Relaxed structures: R-3 CaPtF6(01-12) on P-43m Cu3TaSe4(110)

3 cells of CaPtF6(01-12) on 2 of Cu3TaSe4(110), with [01-1-1] along [001]; the film is strained by +4.5% and −2.7% in the plane and +0.3% along its normal. The learned potential PET-MAD placed the film on the substrate, for up to three pairs of terminations. DFT then relaxed up to 6 Å on each side of the interface, with the rest of the substrate held and the rest of the film rigid, and the same atoms of each slab alone.

The interface (15 Ca, 30 Cu, 90 F, 15 Pt, 40 Se and 10 Ta atoms), relaxed in r2SCAN+rVV10:
200
Lattice="5.6194 0 0 0 15.894 0 0 0 53.76" pbc="T T F"
Se 4.286 4.203 7.052
Se 4.286 12.15 7.052
Cu 3.056 6.09 7.548
Cu 3.056 14.037 7.548
Se 1.407 2.013 9.001
Ta 2.814 3.965 9.017
Se 1.407 9.96 9.001
Ta 2.814 11.912 9.017
Cu 0.009 3.996 9.069
Cu 0.009 11.943 9.069
Se 1.389 6.023 9.164
Se 1.389 13.97 9.164
Se 4.221 0.001 11.041
Cu 2.747 1.962 11.021
Se 4.204 3.929 11.032
Se 4.221 7.948 11.041
Cu 2.747 9.909 11.021
Se 4.204 11.876 11.032
Cu 2.856 5.931 11.09
Cu 2.856 13.878 11.09
Cu 0 0 13.036
Ta 2.81 0 13.036
Se 1.397 1.998 13.036
Se 1.397 5.949 13.036
Cu 0 7.947 13.036
Ta 2.81 7.947 13.036
Se 1.397 9.945 13.036
Se 1.397 13.896 13.036
Se 4.222 0 15.034
Cu 2.81 1.987 15.023
Se 4.222 3.974 15.012
Cu 2.81 5.96 15.023
Se 4.222 7.947 15.034
Cu 2.81 9.934 15.023
Se 4.222 11.921 15.012
Cu 2.81 13.907 15.023
Se 1.397 1.976 17.01
Cu 0 3.974 17.01
Ta 2.81 3.974 17.01
Se 1.397 5.971 17.01
Se 1.397 9.923 17.01
Cu 0 11.921 17.01
Ta 2.81 11.921 17.01
Se 1.397 13.918 17.01
Se 4.222 0 18.986
Cu 2.81 1.987 18.997
Se 4.222 3.974 19.008
Cu 2.81 5.96 18.997
Se 4.222 7.947 18.986
Cu 2.81 9.934 18.997
Se 4.222 11.921 19.008
Cu 2.81 13.907 18.997
Cu 0 0 20.983
Ta 2.81 0 20.983
Se 1.397 1.998 20.983
Se 1.397 5.949 20.983
Cu 0 7.947 20.983
Ta 2.81 7.947 20.983
Se 1.397 9.945 20.983
Se 1.397 13.896 20.983
Cu 2.833 1.986 22.929
Se 4.276 3.957 22.902
Cu 2.867 13.885 22.907
Se 4.243 0.001 22.963
Cu 2.862 5.934 22.962
Se 4.211 7.968 22.983
Cu 2.745 9.949 23.045
Se 4.224 11.899 22.981
Se 1.385 14.045 24.799
Se 1.48 1.954 24.921
Cu 0.104 3.934 24.856
Ta 2.904 3.888 24.935
Cu 0.042 12.023 24.93
Se 1.505 5.947 24.984
Ta 2.84 12.055 25.009
Se 1.467 10.069 25.106
Cu 2.916 14.284 26.549
Cu 2.994 5.738 26.772
Se 4.382 3.847 26.871
Se 4.309 12.437 26.914
F 2.783 0.123 27.5
F 3.095 6.826 28.427
F 1.447 11.639 28.41
F 3.908 9.957 28.836
F 1.625 4.233 28.931
F 1.696 14.248 29.147
F 1.304 9.109 29.257
F 4.381 14.887 29.327
Pt 2.719 15.867 29.449
F 1.073 1.014 29.543
F 3.723 1.619 29.722
Ca 5.536 2.916 29.655
Ca 5.499 12.998 29.699
Pt 2.353 10.646 29.802
F 4.263 4.757 29.876
Ca 4.945 8.227 29.867
Pt 2.538 5.637 29.955
F 0.805 6.521 30.046
F 3.433 12.176 30.327
F 0.809 11.239 30.81
F 3.446 7 30.981
F 3.179 9.683 31.308
F 2.67 15.537 31.373
F 2.178 4.538 31.534
F 5.562 13.898 31.834
F 5.455 3.3 31.861
F 0.035 8.704 31.901
F 4.956 0.918 32.956
F 1.938 1.765 32.962
F 4.999 6.184 33.014
F 1.958 7.048 33.042
F 4.932 11.521 32.989
F 1.961 12.342 33.002
Pt 0.259 2.506 33.581
Ca 3.071 5.145 33.569
Pt 0.275 7.803 33.599
Ca 3.065 10.433 33.551
Pt 0.266 13.101 33.579
Ca 3.059 15.756 33.557
F 4.23 3.311 34.194
F 1.187 4.082 34.222
F 4.23 8.609 34.194
F 1.187 9.38 34.222
F 4.23 13.907 34.194
F 1.187 14.678 34.222
F 0.617 1.661 35.288
F 0.617 6.959 35.288
F 0.617 12.257 35.288
F 3.373 0.704 35.645
F 3.373 6.002 35.645
F 3.373 11.3 35.645
F 2.805 3.579 36.711
F 5.378 4.348 36.738
F 2.805 8.877 36.711
F 5.378 9.646 36.738
F 2.805 14.175 36.711
F 5.378 14.944 36.738
Ca 0.914 2.504 37.364
Pt 3.724 5.155 37.364
Ca 0.914 7.802 37.364
Pt 3.724 10.453 37.364
Ca 0.914 13.1 37.364
Pt 3.724 15.751 37.364
F 2.068 0.662 37.989
F 4.644 1.433 38.017
F 2.068 5.96 37.989
F 4.644 6.731 38.017
F 2.068 11.258 37.989
F 4.644 12.03 38.017
F 4.074 4.31 39.084
F 4.074 9.608 39.084
F 4.074 14.906 39.084
F 1.212 3.353 39.441
F 1.212 8.651 39.441
F 1.212 13.949 39.441
F 0.644 0.93 40.506
F 3.217 1.699 40.534
F 0.644 6.228 40.506
F 3.217 6.997 40.534
F 0.644 11.526 40.506
F 3.217 12.295 40.534
Pt 1.562 2.506 41.16
Ca 4.372 5.153 41.16
Pt 1.562 7.804 41.16
Ca 4.372 10.451 41.16
Pt 1.562 13.102 41.16
Ca 4.372 15.749 41.16
F 5.518 3.29 41.783
F 2.511 4.072 41.804
F 5.518 8.588 41.783
F 2.511 9.37 41.804
F 5.518 13.886 41.783
F 2.511 14.668 41.804
F 1.895 1.624 42.86
F 1.895 6.922 42.86
F 1.895 12.22 42.86
F 4.688 0.622 43.278
F 4.688 5.92 43.278
F 4.688 11.218 43.278
F 4.096 3.479 44.427
F 1.111 4.267 44.382
F 4.096 8.777 44.427
F 1.111 9.565 44.382
F 4.096 14.075 44.427
F 1.111 14.863 44.382
Ca 2.227 2.365 44.901
Ca 2.227 7.663 44.901
Ca 2.227 12.961 44.901
Pt 5.068 5.05 45.012
Pt 5.068 10.348 45.012
Pt 5.068 15.646 45.012
F 3.405 0.558 45.639
F 0.412 1.324 45.613
F 3.405 5.856 45.639
F 0.412 6.622 45.613
F 3.405 11.154 45.639
F 0.412 11.92 45.613
F 5.428 4.175 46.667
F 5.428 9.473 46.667
F 5.428 14.771 46.667

The strained slab of R-3 CaPtF6(01-12) alone (15 Ca, 90 F and 15 Pt atoms), relaxed in r2SCAN+rVV10:
120
Lattice="5.6194 0 0 0 15.894 0 0 0 32" pbc="T T F"
F 2.554 0.953 6.631
F 1.497 11.856 7.136
F 3.267 6.952 7.254
F 1.656 4.421 7.432
F 3.864 10.047 7.504
F 4.342 14.996 7.717
F 1.208 9.295 7.987
F 1.644 14.589 7.95
Pt 2.841 0.168 8.342
F 4.302 4.693 8.282
Ca 0.187 3.039 8.524
Pt 2.349 10.779 8.497
Ca 5.554 13.257 8.462
Pt 2.643 5.664 8.568
Ca 4.906 8.25 8.551
F 4.037 1.664 8.713
F 0.963 6.615 8.812
F 1.333 1.216 8.975
F 3.517 12.265 8.959
F 0.845 11.438 9.521
F 3.616 6.826 9.764
F 2.183 4.449 10.034
F 3.142 9.734 9.969
F 3.085 15.247 10.127
F 0.006 8.709 10.626
F 0.013 13.982 10.594
F 5.428 3.425 10.661
F 4.974 0.959 11.704
F 1.962 1.787 11.71
F 4.958 11.555 11.721
F 5.037 6.186 11.799
F 1.973 7.062 11.753
F 1.996 12.372 11.755
Ca 3.082 5.154 12.228
Pt 0.279 2.539 12.325
Pt 0.296 7.827 12.332
Ca 3.094 10.459 12.271
Pt 0.296 13.133 12.319
Ca 3.087 15.774 12.284
F 4.256 3.339 12.927
F 4.256 8.637 12.927
F 4.256 13.935 12.927
F 1.213 4.111 12.955
F 1.213 9.409 12.955
F 1.213 14.707 12.955
F 0.643 1.689 14.021
F 0.643 6.987 14.021
F 0.643 12.285 14.021
F 3.4 0.733 14.379
F 3.4 6.03 14.379
F 3.4 11.329 14.379
F 2.832 3.607 15.444
F 2.832 8.905 15.444
F 2.832 14.204 15.444
F 5.405 4.376 15.471
F 5.405 9.674 15.471
F 5.405 14.972 15.471
Ca 0.94 2.533 16.097
Pt 3.75 5.183 16.098
Ca 0.94 7.83 16.097
Pt 3.75 10.481 16.098
Ca 0.94 13.129 16.097
Pt 3.75 15.779 16.098
F 2.095 0.69 16.722
F 2.095 5.988 16.722
F 2.095 11.286 16.722
F 4.671 1.462 16.75
F 4.671 6.76 16.75
F 4.671 12.058 16.75
F 4.101 4.338 17.817
F 4.101 9.636 17.817
F 4.101 14.934 17.817
F 1.238 3.381 18.174
F 1.238 8.68 18.174
F 1.238 13.977 18.174
F 0.67 0.958 19.24
F 0.67 6.256 19.24
F 0.67 11.555 19.24
F 3.243 1.727 19.267
F 3.243 7.025 19.267
F 3.243 12.323 19.267
Pt 1.589 2.534 19.893
Ca 4.398 5.181 19.893
Pt 1.589 7.832 19.893
Ca 4.398 10.479 19.893
Pt 1.589 13.13 19.893
Ca 4.398 15.777 19.893
F 5.544 3.318 20.516
F 2.537 4.101 20.538
F 5.544 8.616 20.516
F 2.537 9.399 20.538
F 5.544 13.914 20.516
F 2.537 14.697 20.538
F 1.921 1.652 21.593
F 1.921 6.95 21.593
F 1.921 12.248 21.593
F 4.715 0.65 22.011
F 4.715 5.949 22.011
F 4.715 11.246 22.011
F 1.138 4.295 23.115
F 1.138 9.593 23.115
F 1.138 14.891 23.115
F 4.122 3.507 23.16
F 4.122 8.805 23.16
F 4.122 14.103 23.16
Ca 2.254 2.393 23.634
Ca 2.254 7.691 23.634
Ca 2.254 12.99 23.634
Pt 5.094 5.078 23.745
Pt 5.094 10.376 23.745
Pt 5.094 15.674 23.745
F 0.438 1.352 24.346
F 0.438 6.65 24.346
F 0.438 11.948 24.346
F 3.431 0.586 24.372
F 3.431 5.884 24.372
F 3.431 11.182 24.372
F 5.455 4.203 25.4
F 5.455 9.501 25.4
F 5.455 14.799 25.4
